Relaxed surfaces of MnNi5 (Cmmm)

Miller indices refer to the conventional cell with roughly a = 3.6 Å, b = 10.6 Å, c = 3.6 Å. A slab's termination, or an adsorbate's site, needn't be the most stable one. Unless it was free, the lattice is the bulk crystal's, which may come from another functional.

A (131) slab (6 Mn and 30 Ni atoms, net moment 43.9 μB), relaxed in r2SCAN:
36
Lattice="4.9886 0 0 1.2515 6.4741 0 0 0 24.5" pbc="T T F"
Mn 3.744 2.122 7.058
Ni 1.247 2.134 7.202
Ni 2.477 4.311 7.223
Ni 5.003 4.318 7.233
Ni 1.257 6.399 7.198
Ni 3.721 6.4 7.19
Mn 1.241 0.7 9.205
Ni 3.731 0.72 9.181
Ni 2.501 2.877 9.206
Ni 4.974 2.86 9.191
Ni 1.238 4.993 9.199
Ni 3.748 5.007 9.185
Ni 2.483 1.437 11.243
Ni 1.237 3.564 11.22
Ni 3.738 3.553 11.202
Ni 2.488 5.737 11.238
Mn 4.982 5.749 11.237
Ni 4.979 1.457 11.251
Ni 1.238 2.109 13.249
Ni 2.479 0.013 13.298
Ni 4.98 0.002 13.28
Ni 3.734 2.13 13.257
Mn 2.486 4.291 13.263
Ni 4.98 4.303 13.262
Ni 1.243 0.706 15.309
Ni 3.716 0.689 15.294
Ni 2.487 2.847 15.319
Mn 4.976 2.866 15.295
Ni 1.241 5.047 15.301
Ni 3.72 5.033 15.315
Ni 4.97 1.432 17.298
Ni 1.223 3.642 17.302
Ni 3.747 3.64 17.31
Ni 2.466 5.723 17.267
Ni 4.991 5.729 17.277
Mn 2.473 1.444 17.442

A (010) slab (2 Mn and 10 Ni atoms, net moment 14.5 μB), relaxed in r2SCAN:
12
Lattice="3.5254 0 0 0 3.5295 0 0 0 23.1585" pbc="T T F"
Ni 1.763 0 7.199
Ni 0 1.765 7.203
Mn 0 0 8.939
Ni 1.763 1.765 8.923
Ni 1.763 0 10.714
Ni 0 1.765 10.736
Ni 0 0 12.444
Ni 1.763 1.765 12.422
Mn 1.763 0 14.22
Ni 0 1.765 14.235
Ni 0 0 15.96
Ni 1.763 1.765 15.955

A (001) slab (3 Mn and 15 Ni atoms, net moment 21.9 μB), relaxed in r2SCAN with the first 6 atoms held:
18
Lattice="3.5254 0 0 1.7627 5.2836 0 0 0 23.1037" pbc="T T F"
Mn 0 0 10.669
Ni 1.763 1.775 10.669
Ni 3.525 3.508 10.669
Ni 1.763 0 12.434
Ni 3.525 1.797 12.434
Ni 1.763 3.486 12.434
Mn 0 0 7.015
Ni 1.763 1.817 7.249
Ni 3.525 3.467 7.249
Ni 1.763 0 8.866
Ni 3.525 1.768 8.905
Ni 1.763 3.516 8.905
Mn 0 0 14.191
Ni 1.763 1.773 14.224
Ni 3.525 3.51 14.224
Ni 1.763 0 15.926
Ni 3.525 1.777 15.902
Ni 1.763 3.506 15.902

A (151) slab (7 Mn and 35 Ni atoms, net moment 51.4 μB), relaxed in r2SCAN:
42
Lattice="4.9886 0 0 -1.24 8.1731 0 0 0 25.085" pbc="T T F"
Ni 1.234 4.721 7.263
Ni 3.756 4.727 7.269
Mn 0.001 6.863 7.622
Ni 2.492 6.815 7.767
Ni -0.006 0.738 8.31
Ni 2.511 0.758 8.314
Ni 1.24 2.791 8.72
Ni 3.743 2.794 8.732
Ni -0.002 4.928 9.316
Mn 2.492 4.911 9.35
Ni 1.235 7.023 9.863
Ni 3.755 7.039 9.879
Ni 1.244 0.925 10.372
Ni 3.742 0.907 10.388
Mn -0.003 3.023 10.91
Ni 2.489 3.016 10.927
Ni 1.237 5.14 11.496
Ni 3.742 5.12 11.482
Ni 0 7.185 11.978
Ni 2.492 7.189 11.994
Ni -0.009 1.122 12.543
Mn 2.486 1.122 12.543
Ni 1.24 3.228 13.091
Ni 3.732 3.232 13.107
Ni -0.011 5.297 13.603
Ni 2.494 5.277 13.589
Ni 1.242 7.401 14.158
Mn 3.734 7.394 14.175
Ni 1.229 1.337 14.697
Ni 3.728 1.319 14.713
Ni -0.024 3.378 15.206
Ni 2.497 3.394 15.222
Mn 1.239 5.506 15.736
Ni 3.733 5.489 15.769
Ni -0.012 7.624 16.353
Ni 2.491 7.627 16.366
Ni -0.011 1.506 16.775
Ni 2.46 1.486 16.771
Ni 1.24 3.602 17.318
Mn 3.731 3.554 17.463
Ni -0.024 5.69 17.816
Ni 2.497 5.696 17.822
